Relaxed structures from a DFT study of one H2 molecule in hydrogenated amorphous carbon (a-C:H) with 36% H (modelled as C96H54)

They can include metastable forms, forms that only their symmetry keeps from distorting, and reference structures, such as a clean host or a free molecule. Many lattices were held, and may come from another functional. Learned potentials proposed many of the starting structures, and made any amorphous part.

A cell of the film with one added H2 (96 C and 56 H atoms), relaxed in r2SCAN+rVV10:
152
Lattice="10.7473 0.3536 -0.4012 0.3643 10.5451 0.0131 -0.4098 0.0125 10.3852" pbc="T T T"
C 9.97 5.807 -0.061
H 1.182 2.846 0.002
C 7.702 5.815 0.249
C 3.365 7.911 0.17
C 0.415 7.992 0.199
C 9.771 10.342 0.174
H 3.516 2.211 0.312
H 5.826 2.455 0.322
C 6.385 5.5 0.258
C 8.066 8.331 0.375
H 1.204 4.964 0.465
H 10.533 1.608 0.574
H 3.818 3.919 0.629
H 2.604 6.023 0.756
C 10.289 8.077 0.756
C 6.652 8.752 0.782
C 5.445 6.586 0.885
C 9.71 1.036 1.022
H 8.829 1.694 0.985
C 8.26 6.941 1.041
C 9.251 9.121 0.993
C 9.775 6.727 1.129
H 3.232 8.25 1.204
H 6.679 9.729 1.283
H 4.631 6.09 1.424
C 6.185 7.624 1.781
H 4.197 1.334 2.203
C 7.508 7.115 2.301
C 8.879 9.34 2.434
C 9.998 0.803 2.526
C 10.303 6.293 2.477
H 1.638 1.853 2.582
H 3.531 3.699 2.72
H 0.362 5.211 2.814
H 4.87 9.084 2.786
H 7.414 6.196 2.893
H 9.819 1.774 3.006
C 5.524 8.236 3.029
H 5.83 2.826 3.142
C 9.334 10.389 3.14
C 1.764 0.953 3.196
H 10.589 3.864 3.222
C 8.029 8.248 3.166
C 0.707 0.128 3.331
C 4.373 1.238 3.282
H 5.098 0.428 3.412
H 4.447 5.805 3.356
H 8.041 3.797 3.474
H 7.778 2.014 3.566
H 4.912 7.525 3.593
C 3.946 3.673 3.735
C 9.997 6.714 3.736
C 4.993 2.546 3.795
C 6.729 8.67 3.844
C 3.047 0.904 4.02
C 4.653 4.962 4.002
H 1.201 9.778 3.959
H 1.86 3.343 4.123
C 10.078 3.932 4.173
C 9.053 7.771 4.162
C 8.733 3.916 4.299
C 7.683 1.378 4.43
C 8.644 10.729 4.419
H 3.48 10.44 4.471
C 2.779 3.331 4.721
C 10.691 6.157 4.907
C 5.567 5.029 4.971
H 6.149 5.936 5.145
C 6.815 9.206 5.054
C 2.935 1.893 5.239
C 5.453 2.467 5.261
H 2.254 5.288 5.269
C 9.197 8.51 5.291
H 0.813 1.473 5.383
C 10.649 4.636 5.383
C 6.75 1.657 5.533
C 8.203 9.654 5.493
C 8.349 4.202 5.672
H 5.952 9.39 5.693
H 6.373 0.683 5.784
C 2.477 4.368 5.82
H 0.445 8.843 5.785
C 5.737 3.873 5.902
C 1.688 1.508 6.039
C 10.559 8.488 5.956
C 4.271 1.832 6.074
H 3.281 8.532 6.117
C 0.304 6.71 6.232
H 4.463 0.765 6.263
C 9.469 4.57 6.343
H 10.096 10.801 6.317
H 1.815 0.502 6.474
C 7.169 3.787 6.517
C 1.208 3.962 6.577
H 3.659 5.854 6.734
H 3.088 8.212 6.766
C 7.377 2.265 6.889
C 3.455 4.81 6.958
C 8.212 10.09 7.037
C 1.501 2.508 7.136
H 5.26 6.659 7.129
C 4.759 4.034 7.156
H 7.39 5.746 7.245
C 8.868 1.831 7.329
C 9.542 10.863 7.262
C 4.24 2.581 7.442
C 0.776 6.288 7.479
H 8.299 9.113 7.525
C 9.832 2.72 7.664
C 7.157 4.76 7.673
C 9.622 4.249 7.817
C 1.165 4.917 7.796
C 7.071 10.755 7.822
C 6.475 1.542 7.927
C -0.001 8.426 7.864
C 2.809 2.462 7.987
C 5.698 4.815 8.205
C 5.345 6.313 8.167
C 10.38 9.89 8.162
C 0.536 2.109 8.303
C 2.605 4.832 8.312
H 2.773 1.44 8.405
C 0.566 7.229 8.428
H 6.442 10.078 8.382
H 0.738 1.063 8.568
C 5.145 2.01 8.577
C 8.305 4.431 8.638
H 6.212 6.851 8.56
H 4.7 1.065 8.919
C 0.214 4.401 8.898
H 8.117 3.421 9.026
C 4.169 6.653 9
C 2.522 3.441 9.082
C 3.002 6.013 9.127
H 5.781 8.691 9.055
C 0.994 3.149 9.353
C 5.732 4.3 9.667
H 7.801 8.295 9.674
C 10.575 9.821 9.691
H 6.706 3.846 9.773
C 8.406 5.315 9.842
C 4.947 2.989 9.857
C 0.714 6.884 9.855
H 2.638 8.732 9.882
H 8.567 10.651 9.864
C 5.258 8.755 10.01
H 4.645 9.663 9.977
C 0.118 5.395 10.091
C 3.463 3.158 10.236
C 2.189 6.665 10.237
C 4.374 7.539 10.183
H 0.71 10.079 10.351

A cell of the film with one added H2 (96 C and 56 H atoms), relaxed in r2SCAN+rVV10:
152
Lattice="10.7473 0.3536 -0.4012 0.3643 10.5451 0.0131 -0.4098 0.0125 10.3852" pbc="T T T"
C 9.972 5.808 -0.059
H 1.184 2.848 0.007
C 7.703 5.818 0.25
C 3.367 7.917 0.166
C 0.417 7.992 0.202
C 9.775 10.344 0.176
H 3.519 2.215 0.319
H 5.828 2.458 0.326
C 6.386 5.503 0.259
C 8.069 8.335 0.376
H 1.206 4.966 0.469
H 10.542 1.607 0.575
H 3.821 3.924 0.631
H 2.607 6.03 0.761
C 10.292 8.079 0.76
C 6.654 8.756 0.783
C 5.447 6.59 0.886
C 9.715 1.04 1.022
H 8.837 1.701 0.976
C 8.262 6.944 1.041
C 9.254 9.124 0.995
C 9.776 6.728 1.132
H 3.234 8.264 1.197
H 6.68 9.733 1.284
H 4.632 6.096 1.426
C 6.188 7.627 1.781
H 4.201 1.324 2.21
C 7.511 7.118 2.301
C 8.882 9.344 2.436
C 9.993 0.813 2.528
C 10.297 6.287 2.48
H 1.664 1.837 2.55
H 3.531 3.692 2.723
H 0.352 5.2 2.817
H 4.859 9.068 2.802
H 7.417 6.199 2.892
H 9.806 1.784 3.004
C 5.53 8.231 3.034
H 5.83 2.82 3.146
C 9.333 10.395 3.141
C 1.767 0.955 3.194
H 10.593 3.857 3.228
C 8.034 8.251 3.167
C 0.7 0.148 3.347
C 4.375 1.232 3.29
H 1.896 7.383 3.312
H 5.099 0.421 3.425
H 4.452 5.797 3.351
H 8.044 3.795 3.478
H 7.775 2.016 3.569
H 4.938 7.505 3.599
C 3.947 3.668 3.738
C 9.995 6.711 3.74
H 2.555 7.473 3.654
C 4.994 2.541 3.8
C 6.735 8.673 3.845
C 3.046 0.901 4.026
C 4.656 4.956 4.001
H 1.183 9.82 4.006
H 1.861 3.338 4.127
C 10.081 3.928 4.178
C 9.057 7.774 4.163
C 8.735 3.915 4.303
C 7.683 1.38 4.434
C 8.646 10.732 4.422
H 3.473 10.437 4.476
C 2.779 3.328 4.725
C 10.689 6.155 4.911
C 5.568 5.026 4.971
H 6.153 5.932 5.141
C 6.82 9.208 5.055
C 2.936 1.891 5.245
C 5.454 2.466 5.266
H 2.253 5.285 5.271
C 9.201 8.513 5.291
H 0.814 1.47 5.391
C 10.651 4.634 5.388
C 6.752 1.657 5.538
C 8.206 9.657 5.495
C 8.351 4.2 5.675
H 5.957 9.394 5.693
H 6.375 0.683 5.789
C 2.478 4.367 5.823
H 0.449 8.842 5.788
C 5.738 3.872 5.905
C 1.69 1.507 6.046
C 10.562 8.488 5.958
C 4.272 1.831 6.079
C 0.305 6.709 6.234
H 4.465 0.764 6.27
C 9.471 4.568 6.347
H 10.098 10.802 6.32
H 1.817 0.5 6.481
C 7.17 3.787 6.521
C 1.209 3.961 6.581
H 3.659 5.854 6.736
C 7.379 2.265 6.893
C 3.456 4.81 6.961
C 8.214 10.091 7.04
C 1.503 2.507 7.141
H 5.265 6.656 7.129
C 4.761 4.035 7.159
H 7.392 5.746 7.248
C 8.87 1.831 7.333
C 9.544 10.864 7.266
C 4.241 2.582 7.446
C 0.777 6.288 7.481
H 8.3 9.113 7.526
C 9.834 2.72 7.668
C 7.159 4.76 7.676
C 9.624 4.249 7.821
C 1.166 4.917 7.799
C 7.073 10.756 7.827
C 6.477 1.543 7.932
C 0 8.425 7.866
C 2.811 2.462 7.992
C 5.699 4.816 8.207
C 5.347 6.314 8.168
C 10.381 9.89 8.164
C 0.538 2.109 8.309
C 2.607 4.833 8.315
H 2.775 1.441 8.413
C 0.567 7.229 8.43
H 6.446 10.078 8.387
H 0.74 1.064 8.575
C 5.148 2.011 8.581
C 8.307 4.432 8.641
H 6.214 6.851 8.561
H 4.702 1.066 8.925
C 0.216 4.402 8.902
H 8.119 3.422 9.03
C 4.17 6.656 9
C 2.523 3.443 9.086
C 3.004 6.015 9.129
H 5.786 8.692 9.056
C 0.996 3.15 9.357
C 5.733 4.302 9.67
H 7.804 8.3 9.675
C 10.578 9.821 9.694
H 6.708 3.848 9.776
C 8.407 5.317 9.844
C 4.949 2.991 9.861
C 0.716 6.885 9.857
H 2.642 8.733 9.872
H 8.571 10.653 9.866
C 5.262 8.757 10.01
H 4.649 9.665 9.975
C 0.121 5.397 10.094
C 3.465 3.161 10.24
C 2.191 6.669 10.239
C 4.377 7.542 10.182
H 0.715 10.078 10.352

A cell of the film with one added H2 (96 C and 56 H atoms), relaxed in r2SCAN+rVV10:
152
Lattice="10.7473 0.3536 -0.4012 0.3643 10.5451 0.0131 -0.4098 0.0125 10.3852" pbc="T T T"
C 9.968 5.807 -0.063
H 1.182 2.845 0.003
C 6.38 5.517 0.243
C 7.697 5.834 0.231
C 3.361 7.916 0.16
C 0.415 7.986 0.193
C 9.794 10.342 0.173
H 3.514 2.217 0.314
H 5.815 2.462 0.317
C 8.069 8.345 0.367
H 1.203 4.963 0.467
H 10.647 1.541 0.591
H 3.814 3.926 0.626
H 2.606 6.027 0.751
C 10.291 8.077 0.753
C 6.652 8.763 0.771
H 8.947 1.73 0.935
C 5.442 6.597 0.876
C 9.778 1.024 1.018
C 8.259 6.953 1.029
C 9.259 9.127 0.989
C 9.772 6.729 1.125
H 3.228 8.259 1.192
H 6.674 9.74 1.273
H 4.631 6.099 1.417
H 7.548 3.607 1.498
H 7.568 2.872 1.631
C 6.184 7.634 1.771
H 4.2 1.322 2.211
C 7.506 7.123 2.289
C 8.882 9.346 2.429
C 10.01 0.802 2.531
C 10.293 6.289 2.472
H 1.663 1.819 2.563
H 3.531 3.688 2.72
H 0.348 5.202 2.808
H 4.867 9.089 2.782
H 7.412 6.202 2.878
H 9.825 1.777 3
C 5.524 8.243 3.02
H 5.83 2.82 3.149
C 9.335 10.395 3.137
C 1.776 0.935 3.203
H 10.577 3.859 3.225
C 8.03 8.253 3.158
C 4.379 1.229 3.29
C 0.711 0.127 3.361
H 5.108 0.422 3.421
H 4.445 5.798 3.352
H 8.026 3.798 3.501
H 7.788 2.024 3.577
H 4.915 7.527 3.582
C 3.945 3.665 3.736
C 9.991 6.711 3.733
C 4.994 2.54 3.8
C 6.729 8.675 3.836
C 3.055 0.892 4.03
C 4.652 4.955 3.998
H 1.194 9.794 4.014
H 1.858 3.33 4.123
C 10.07 3.928 4.178
C 9.051 7.772 4.156
C 8.726 3.918 4.312
C 7.686 1.381 4.434
C 8.645 10.731 4.418
H 3.49 10.431 4.487
C 2.777 3.323 4.721
C 10.686 6.153 4.904
C 5.566 5.025 4.967
C 6.815 9.208 5.047
H 6.15 5.932 5.137
C 2.938 1.887 5.244
C 5.454 2.465 5.264
H 2.248 5.28 5.263
C 9.195 8.509 5.285
H 0.815 1.465 5.388
C 10.646 4.633 5.386
C 6.751 1.657 5.537
C 8.202 9.655 5.489
C 8.349 4.202 5.682
H 5.952 9.393 5.685
H 6.375 0.682 5.786
C 2.473 4.363 5.818
H 0.442 8.84 5.783
C 5.737 3.872 5.901
C 1.69 1.503 6.044
C 10.555 8.484 5.952
C 4.272 1.831 6.078
C 0.3 6.706 6.227
H 4.465 0.765 6.272
H 10.093 10.802 6.315
C 9.47 4.57 6.35
H 1.817 0.497 6.481
C 7.167 3.787 6.521
C 1.205 3.958 6.576
H 3.652 5.853 6.728
C 7.376 2.265 6.893
C 3.451 4.809 6.954
C 8.208 10.09 7.035
C 1.5 2.505 7.138
H 5.255 6.655 7.116
C 4.757 4.036 7.153
H 7.39 5.746 7.244
C 8.867 1.829 7.332
C 9.54 10.861 7.261
C 4.238 2.583 7.442
C 0.771 6.284 7.475
H 8.295 9.112 7.522
C 9.831 2.717 7.668
C 7.154 4.761 7.674
C 9.621 4.246 7.822
C 1.162 4.914 7.795
C 7.068 10.756 7.823
C 6.474 1.543 7.93
C -0.006 8.42 7.858
C 2.808 2.462 7.989
C 5.694 4.819 8.2
C 5.341 6.318 8.156
C 10.377 9.884 8.156
C 0.535 2.107 8.306
C 2.603 4.833 8.309
H 2.773 1.442 8.409
C 0.561 7.224 8.423
H 6.44 10.078 8.383
H 6.208 6.858 8.544
H 0.738 1.061 8.572
C 5.143 2.014 8.578
C 8.302 4.432 8.638
H 4.697 1.07 8.922
C 0.213 4.398 8.9
H 8.113 3.424 9.031
C 4.165 6.66 8.989
H 5.781 8.692 9.045
C 2.519 3.443 9.081
C 3.001 6.016 9.12
C 0.994 3.148 9.354
C 5.725 4.309 9.663
H 7.806 8.311 9.666
C 10.582 9.811 9.683
H 6.699 3.854 9.769
C 8.402 5.323 9.836
C 4.941 2.996 9.855
C 0.713 6.879 9.85
H 2.632 8.734 9.868
H 8.589 10.67 9.872
C 5.258 8.761 9.999
H 4.645 9.67 9.962
C 0.118 5.392 10.091
C 3.459 3.164 10.235
C 2.188 6.667 10.231
C 4.371 7.547 10.173
H 0.725 10.062 10.334

A cell of the film with one added H2 (96 C and 56 H atoms), relaxed in r2SCAN+rVV10:
152
Lattice="10.7473 0.3536 -0.4012 0.3643 10.5451 0.0131 -0.4098 0.0125 10.3852" pbc="T T T"
C 10.004 5.811 -0.062
H 1.217 2.855 0.006
H 2.915 0.353 0.226
C 7.737 5.82 0.248
C 3.398 7.909 0.161
C 0.445 7.995 0.197
C 9.798 10.345 0.174
H 5.856 2.472 0.327
C 6.421 5.505 0.254
H 3.553 2.296 0.368
C 8.1 8.333 0.374
H 1.237 4.97 0.464
H 10.572 1.603 0.575
H 3.878 4.009 0.591
H 2.638 6.021 0.749
C 10.322 8.081 0.757
C 6.685 8.754 0.776
H 2.617 0.24 0.903
C 5.479 6.588 0.881
C 9.745 1.037 1.023
H 8.869 1.701 0.984
C 8.294 6.944 1.041
C 9.282 9.124 0.993
C 9.809 6.73 1.129
H 3.262 8.255 1.192
H 6.709 9.731 1.276
H 4.666 6.091 1.42
C 6.218 7.627 1.776
H 4.228 1.336 2.211
C 7.539 7.117 2.299
C 8.909 9.343 2.434
C 10.029 0.804 2.528
C 10.335 6.296 2.477
H 1.651 1.869 2.623
H 3.564 3.694 2.72
H 0.395 5.215 2.815
H 4.902 9.087 2.778
H 7.445 6.199 2.89
H 9.854 1.776 3.007
C 5.555 8.24 3.023
H 5.861 2.821 3.146
C 9.362 10.393 3.141
C 1.788 0.956 3.216
H 10.62 3.869 3.22
C 8.06 8.251 3.165
C 0.736 0.122 3.333
C 4.403 1.237 3.289
H 5.127 0.425 3.417
H 4.478 5.803 3.353
H 8.074 3.802 3.473
H 7.811 2.02 3.57
H 4.942 7.529 3.587
C 3.978 3.671 3.736
C 10.027 6.717 3.736
C 5.025 2.544 3.8
C 6.759 8.673 3.841
H 1.233 9.755 3.934
C 3.077 0.902 4.031
C 4.685 4.96 4
H 1.892 3.341 4.127
C 10.111 3.935 4.171
C 9.083 7.774 4.161
C 8.766 3.92 4.297
C 7.715 1.382 4.433
C 8.673 10.732 4.42
H 3.51 10.438 4.481
C 2.811 3.33 4.724
C 10.722 6.16 4.906
C 5.598 5.03 4.969
H 6.181 5.936 5.14
C 6.844 9.209 5.051
C 2.969 1.894 5.247
C 5.485 2.469 5.265
H 2.284 5.287 5.266
C 9.226 8.513 5.29
H 0.847 1.47 5.395
C 6.783 1.66 5.537
C 8.231 9.657 5.492
C 8.383 4.202 5.671
H 5.981 9.397 5.688
H 6.405 0.686 5.788
C -0.066 4.285 5.784
C 2.509 4.37 5.819
H 0.472 8.848 5.784
C 5.77 3.876 5.902
C 1.723 1.51 6.049
C 10.587 8.492 5.955
C 4.305 1.835 6.08
C 0.333 6.713 6.23
H 4.497 0.769 6.272
C 9.503 4.571 6.342
H 10.123 10.805 6.316
H 1.852 0.504 6.485
C 7.203 3.79 6.517
C 1.24 3.965 6.577
H 3.691 5.858 6.729
C 7.41 2.269 6.892
C 3.487 4.814 6.955
C 8.238 10.095 7.037
C 1.536 2.511 7.142
H 5.298 6.66 7.124
C 9.205 0.321 7.249
C 4.793 4.04 7.156
H 7.426 5.751 7.242
C 8.901 1.835 7.332
C 4.273 2.588 7.447
C 0.805 6.293 7.478
H 8.325 9.117 7.525
C 9.866 2.723 7.667
C 7.192 4.765 7.67
C 9.656 4.252 7.817
C 1.196 4.922 7.794
C 7.1 10.761 7.825
C 6.507 1.549 7.931
C 0.025 8.428 7.862
C 2.845 2.469 7.995
C 5.733 4.821 8.202
C 5.38 6.317 8.162
C 10.404 9.891 8.16
C 0.57 2.113 8.309
C 2.636 4.839 8.306
H 2.809 1.448 8.415
C 0.595 7.232 8.426
H 6.472 10.084 8.387
H 0.773 1.069 8.577
C 5.178 2.019 8.583
C 8.339 4.437 8.636
H 6.246 6.855 8.557
H 4.733 1.075 8.929
C 0.247 4.406 8.898
H 8.151 3.427 9.024
C 4.202 6.656 8.993
H 5.824 8.681 9.05
C 2.556 3.455 9.083
C 3.033 6.018 9.119
C 1.029 3.157 9.356
C 5.773 4.308 9.664
H 7.838 8.297 9.673
C 10.597 9.823 9.688
H 6.746 3.853 9.769
C 8.44 5.32 9.841
C 4.983 3.006 9.859
C 0.746 6.888 9.853
H 2.67 8.723 9.868
H 8.591 10.656 9.869
C 5.296 8.751 10.001
H 4.686 9.66 9.959
C 0.151 5.4 10.09
C 3.503 3.207 10.24
C 2.222 6.666 10.232
C 4.408 7.538 10.177
H 0.728 10.083 10.342

A cell of the film with one added H2 (96 C and 56 H atoms), relaxed in r2SCAN+rVV10:
152
Lattice="10.7473 0.3536 -0.4012 0.3643 10.5451 0.0131 -0.4098 0.0125 10.3852" pbc="T T T"
C 9.945 5.802 -0.08
H 1.153 2.845 -0.013
C 3.338 7.906 0.148
C 6.36 5.503 0.232
C 7.677 5.818 0.225
C 0.389 7.983 0.179
C 9.768 10.345 0.171
H 3.492 2.227 0.305
H 5.783 2.489 0.309
H 1.179 4.958 0.446
C 8.046 8.333 0.359
H 10.67 1.503 0.605
H 3.785 3.94 0.605
H 2.579 6.018 0.734
C 10.267 8.072 0.741
C 6.626 8.741 0.763
H 8.973 1.766 0.928
C 5.418 6.579 0.862
C 9.774 1.024 1.02
C 8.238 6.94 1.021
C 9.233 9.121 0.982
C 9.751 6.722 1.111
H 3.206 8.246 1.183
H 6.639 9.709 1.268
H 6.691 1.383 1.362
H 4.606 6.079 1.399
C 6.16 7.613 1.759
H 7.03 0.949 1.864
H 4.176 1.302 2.203
C 7.483 7.107 2.28
C 8.86 9.333 2.425
C 9.993 0.787 2.535
C 10.276 6.287 2.459
H 1.642 1.795 2.556
H 3.508 3.67 2.704
H 0.337 5.206 2.797
H 4.84 9.07 2.764
H 7.394 6.187 2.869
H 9.811 1.759 3.011
C 5.497 8.225 3.007
H 5.808 2.805 3.135
C 8.002 8.24 3.149
C 9.316 10.379 3.137
C 1.756 0.915 3.199
H 10.561 3.861 3.202
C 4.356 1.214 3.283
H 4.418 5.783 3.331
C 0.692 0.107 3.364
H 5.083 0.407 3.413
H 8.012 3.801 3.454
H 7.801 2.03 3.596
H 4.888 7.511 3.571
C 3.922 3.65 3.72
C 9.968 6.706 3.719
C 4.972 2.526 3.787
C 6.7 8.662 3.823
C 3.035 0.878 4.026
C 4.626 4.942 3.98
H 1.174 9.777 4.021
H 1.836 3.315 4.109
C 9.022 7.76 4.147
C 10.05 3.926 4.153
C 8.705 3.916 4.279
C 7.676 1.374 4.438
C 8.622 10.718 4.414
H 3.473 10.419 4.487
C 2.754 3.311 4.707
C 5.539 5.015 4.949
C 10.663 6.149 4.888
C 6.784 9.198 5.034
H 6.121 5.923 5.118
C 2.915 1.877 5.235
H 2.226 5.27 5.242
C 5.431 2.455 5.252
C 9.162 8.497 5.277
H 0.793 1.457 5.375
C 10.622 4.627 5.365
C 6.729 1.647 5.531
C 8.169 9.642 5.48
C 8.323 4.193 5.654
H 5.919 9.384 5.67
H 6.352 0.673 5.778
C 2.45 4.355 5.8
H 0.406 8.837 5.768
C 5.712 3.864 5.885
C 10.525 8.478 5.939
C 1.666 1.496 6.033
C 4.249 1.823 6.069
C 0.274 6.702 6.213
H 4.443 0.757 6.266
C 9.443 4.559 6.325
H 10.06 10.794 6.303
H 1.792 0.491 6.473
C 7.143 3.782 6.501
C 1.181 3.952 6.558
H 3.627 5.848 6.71
C 7.35 2.26 6.883
C 3.426 4.804 6.937
C 8.176 10.083 7.028
C 1.475 2.5 7.123
C 4.733 4.031 7.137
H 5.231 6.657 7.102
H 7.367 5.744 7.221
C 8.84 1.824 7.32
C 9.508 10.855 7.25
C 4.214 2.579 7.431
C 10.712 8.768 7.444
C 0.745 6.281 7.46
H 8.262 9.107 7.516
C 9.805 2.712 7.651
C 7.131 4.76 7.652
C 9.595 4.242 7.799
C 1.136 4.91 7.776
C 7.041 10.754 7.82
C 6.447 1.542 7.923
C 2.783 2.459 7.976
C 5.317 6.315 8.14
C 10.346 9.879 8.144
C 5.671 4.818 8.181
C 0.509 2.103 8.29
C 2.576 4.829 8.29
H 2.748 1.439 8.398
C 0.536 7.22 8.409
H 6.416 10.079 8.387
H 6.183 6.854 8.531
H 0.712 1.058 8.558
C 5.117 2.014 8.571
C 8.278 4.431 8.618
H 4.672 1.071 8.92
C 0.186 4.395 8.879
H 8.087 3.422 9.008
C 4.14 6.652 8.975
H 5.76 8.679 9.036
C 2.491 3.442 9.065
C 2.974 6.011 9.103
C 0.966 3.146 9.337
C 5.704 4.308 9.643
H 6.675 3.846 9.749
H 7.783 8.301 9.658
C 10.552 9.809 9.67
C 4.912 3.007 9.837
C 8.381 5.315 9.82
C 0.687 6.877 9.835
H 2.612 8.728 9.86
H 8.56 10.681 9.879
C 5.235 8.746 9.989
H 4.626 9.656 9.954
C 0.093 5.389 10.072
C 3.431 3.172 10.219
C 2.162 6.661 10.215
C 4.347 7.534 10.161
H 0.696 10.06 10.317

A cell of the film with one added H2 (96 C and 56 H atoms), relaxed in r2SCAN+rVV10:
152
Lattice="10.3163 0.1272 0.0438 0.1271 10.4999 -0.0639 0.0438 -0.0637 10.2282" pbc="T T T"
C 4.452 6.601 0.025
C 3.77 0.327 0.092
C 6.361 8.517 0.086
C 8.223 10.042 0.131
C 5.023 4.104 0.25
C 9.69 10.385 0.231
H 9.631 0.961 0.44
H 6.394 1.631 0.543
H 3.877 7.404 0.491
C 0.968 8.389 0.743
H 8.811 2.929 0.911
C 2.269 9.188 0.853
C 4.735 0.37 1.031
H 3.813 2.571 0.964
C 4.47 5.419 0.974
C 8.81 6.758 1.046
C 7.787 5.584 1.216
C 5.609 1.606 1.297
C 4.799 2.929 1.274
C 2.971 5.21 1.305
C 10.171 6.312 1.415
C 6.536 6.442 1.433
C 0.964 6.959 1.396
H 0.26 1.733 1.514
C 10.216 9.574 1.456
H 7.235 3.027 1.65
C 6.484 9.007 1.558
C 7.776 9.943 1.591
H 0.272 4.084 1.696
C 5.142 9.673 1.807
C 8.299 3.093 1.865
C 5.336 5.839 2.078
C 2.171 6.38 2.08
C 10.026 5.036 2.203
C 8.431 7.663 2.197
C 8.911 9.068 2.158
C 2.725 9.537 2.205
H 2.323 3.277 2.325
C 8.472 4.587 2.299
H 2.876 7.187 2.267
C 6.917 7.692 2.257
H 4.837 6.732 2.438
C 10.234 1.494 2.531
C 3.039 4.1 2.45
C 4.119 9.143 2.491
C 7.577 0.685 2.628
C 6.242 1.353 2.627
C 0.459 10.383 2.604
C 4.451 3.539 2.651
C 8.695 1.873 2.784
C 1.865 10.112 3.048
H 8.807 7.194 3.108
H 0.494 1.947 3.208
C 5.26 4.829 3.234
H 4.302 8.309 3.163
H 8.977 9.302 3.216
H 6.556 7.615 3.293
C 0.334 5.216 3.526
C 1.745 5.817 3.485
H 7.665 0.179 3.593
H 10.226 10.223 3.554
C 5.578 1.629 3.768
C 4.419 2.519 3.764
C 7.979 4.702 3.79
C 2.821 4.81 3.807
H 4.036 6.545 3.851
H 10.029 6.15 3.972
C 4.179 5.504 4.143
H 8.169 5.728 4.08
H 6.398 3.376 4.233
C 6.457 4.453 4.194
H 1.76 6.65 4.192
C 8.648 2.247 4.312
C 0.11 4.025 4.38
C 2.282 10.295 4.49
H 3.2 0.113 4.559
C 8.956 3.768 4.615
H 9.481 1.673 4.75
C 3.542 2.651 4.779
C 2.538 3.772 4.885
H 6.314 0.108 5.034
H 1.565 0.591 5.026
C 1.108 3.351 4.955
C 6.198 1.191 5.073
H 4.166 8.42 5.201
H 8.875 8.726 5.201
C 7.48 1.949 5.293
C 2.15 9.031 5.289
H 9.112 6.565 5.402
C 4.738 5.535 5.535
H 7.268 9.403 5.512
H 3.58 1.971 5.628
H 0.895 2.479 5.575
C 5.946 4.929 5.619
C 3.171 8.198 5.593
H 1.155 8.787 5.668
H 5.542 1.405 5.923
H 2.749 4.249 5.861
C 8.081 8.824 5.95
C 8.251 6.414 6.043
C 8.69 3.826 6.127
C 7.643 2.747 6.35
C 7.586 7.494 6.419
H 1.031 5.481 6.481
C 3.085 7.116 6.56
H 9.615 3.563 6.65
C 3.995 6.085 6.668
C 8.136 5.133 6.771
C 6.612 4.734 6.997
H 8.599 10.534 7.248
C 0.911 6.233 7.256
H 5.697 8.008 7.33
C 8.541 9.439 7.268
C 6.795 3.276 7.388
C 1.911 7.176 7.47
H 9.527 9.043 7.519
C 6.706 7.709 7.648
H 4.004 4.294 7.803
C 4.266 5.355 7.972
H 2.481 10.052 7.991
C 8.902 5.473 8.066
C 10.071 6.427 8.062
H 3.771 8.909 8.238
C 7.45 8.955 8.245
H 0.552 1.795 8.315
C 5.861 5.303 8.259
H 6.723 9.777 8.298
H 1.205 2.117 8.48
H 9.309 4.53 8.456
C 1.805 8.104 8.527
C 2.794 9.217 8.643
C 6.635 3.043 8.694
C 6.581 6.557 8.718
H 6.945 2.104 9.143
C 7.958 6.063 9.119
C 9.994 7.32 9.13
C 3.594 5.792 9.263
C 6.272 4.272 9.507
H 1.941 4.412 9.541
C 0.782 7.962 9.477
H 10.297 10.111 9.547
H 3.716 1.108 9.628
H 4.326 3.77 9.734
C 7.809 8.643 9.693
C 8.677 7.265 9.841
H 5.727 9.116 9.774
H 7.602 0.26 9.87
H 8.408 4.131 9.93
C 2.665 5.09 9.993
C 2.982 9.679 10.043
C 7.646 4.893 10.069
C 5.977 6.997 10.15
